Relaxed structures: P63/mmc Co(0001) on P-6m2 NbN(10-10)

5 cells of Co(0001) on 3 of NbN(10-10), with [1-100] along [1-213]; the film is strained by +0.5% and −4.0% in the plane and +1.9% along its normal. The learned potential PET-MAD placed the film on the substrate, for up to three pairs of terminations. DFT then relaxed up to 6 Å on each side of the interface, with the rest of the substrate held and the rest of the film rigid, and the same atoms of each slab alone.

The interface (Co30N15Nb15), relaxed in r2SCAN+rVV10:
60
Lattice="2.8728 2.9481 0 -5.7455 2.9481 0 0 0 36" pbc="T T F"
Nb -2.873 2.946 6.541
Nb 0 2.946 6.541
Nb -2.873 5.895 6.541
N -1.439 1.471 7.383
N 1.434 1.471 7.383
N -1.439 4.419 7.383
Nb -0.001 1.473 9.067
Nb -2.874 4.421 9.067
Nb -0.001 4.421 9.067
N -4.312 2.947 9.928
N -1.439 2.947 9.928
N 1.434 2.947 9.928
Nb 0 0 11.632
Nb -2.873 2.948 11.632
Nb 0 2.948 11.632
N -1.436 1.474 12.483
N 1.436 1.474 12.483
N -1.436 4.422 12.483
Nb -2.87 1.475 14.188
Nb 0.003 1.481 14.188
Nb -2.87 4.426 14.181
N -1.431 2.949 15.043
N -4.305 2.954 15.017
N 1.439 2.959 15.043
Nb -5.734 2.954 16.745
Nb -2.868 2.965 16.745
Nb 0.007 2.957 16.766
N -4.287 4.418 17.366
N -1.441 4.449 17.368
N -1.429 1.485 17.538
Co -4.04 4.172 19.247
Co -1.686 4.705 19.246
Co -0.617 0.654 19.37
Co -2.238 2.321 19.369
Co 0.01 2.973 19.522
Co 1.382 2.512 21.344
Co -4.954 3.127 21.277
Co -2.669 3.73 21.272
Co -0.952 1.935 21.38
Co -0.393 4.336 21.356
Co -0.524 0.65 23.395
Co -2.255 2.43 23.394
Co 0.051 3.018 23.378
Co -3.977 4.18 23.381
Co -1.688 4.781 23.382
Co -0.932 1.973 25.37
Co 1.366 2.563 25.37
Co -4.954 3.152 25.37
Co -2.656 3.742 25.37
Co -0.357 4.332 25.37
Co -0.549 0.597 27.41
Co -2.273 2.366 27.41
Co 0.026 2.956 27.41
Co -3.996 4.135 27.41
Co -1.698 4.725 27.41
Co -0.932 1.973 29.45
Co 1.366 2.563 29.45
Co -4.954 3.152 29.45
Co -2.656 3.742 29.45
Co -0.357 4.332 29.45

The strained slab of P63/mmc Co(0001) alone (Co30), relaxed in r2SCAN+rVV10:
30
Lattice="2.8728 2.9481 0 -5.7455 2.9481 0 0 0 24" pbc="T T F"
Co -0.541 0.634 7.005
Co -2.264 2.403 7.006
Co 0.034 2.993 7.005
Co -3.988 4.172 7.006
Co -1.69 4.761 7.006
Co -0.934 1.974 8.955
Co 1.364 2.564 8.955
Co -4.956 3.154 8.955
Co -2.658 3.743 8.955
Co -0.359 4.333 8.955
Co -0.531 0.663 11.03
Co -2.255 2.432 11.03
Co 0.043 3.021 11.03
Co -3.979 4.2 11.03
Co -1.68 4.79 11.03
Co -0.926 1.997 13.02
Co 1.372 2.587 13.02
Co -4.948 3.177 13.02
Co -2.65 3.766 13.02
Co -0.352 4.356 13.02
Co -0.543 0.622 15.06
Co -2.267 2.39 15.06
Co 0.031 2.98 15.06
Co -3.99 4.159 15.06
Co -1.692 4.749 15.06
Co -0.926 1.997 17.1
Co 1.372 2.587 17.1
Co -4.948 3.177 17.1
Co -2.65 3.766 17.1
Co -0.352 4.356 17.1
